Relaxed surfaces of HfCoSb (F-43m)

Miller indices refer to the conventional cell with roughly a = 6.0 Å. A slab's termination, or an adsorbate's site, needn't be the most stable one. Unless it was free, the lattice is the bulk crystal's, which may come from another functional.

A (110) slab (10 Co, 10 Hf and 10 Sb atoms), relaxed in r2SCAN+rVV10 with the first 6 atoms held:
30
Lattice="4.2488 0 0 0 6.0087 0 0 0 34.1197" pbc="T T F"
Hf 0 0 15.998
Co 2.124 1.502 15.998
Sb 0 3.004 15.998
Sb 2.124 0 18.122
Hf 2.124 3.004 18.122
Co 0 4.507 18.122
Sb 0 3.074 7.341
Hf 0 0.042 7.596
Co 2.124 1.496 7.65
Hf 2.124 2.979 9.575
Co 0 4.558 9.618
Sb 2.124 5.985 9.657
Sb 0 3.01 11.736
Hf 0 0.009 11.758
Co 2.124 1.5 11.755
Hf 2.124 3.004 13.87
Co 0 4.508 13.875
Sb 2.124 6.008 13.878
Hf 0 0 20.25
Co 2.124 1.504 20.245
Sb 0 3.003 20.242
Sb 2.124 0.006 22.384
Hf 2.124 3.014 22.361
Co 0 4.504 22.365
Co 2.124 1.554 24.502
Sb 0 2.981 24.463
Hf 0 5.983 24.545
Hf 2.124 3.046 26.524
Co 0 4.5 26.47
Sb 2.124 0.07 26.778
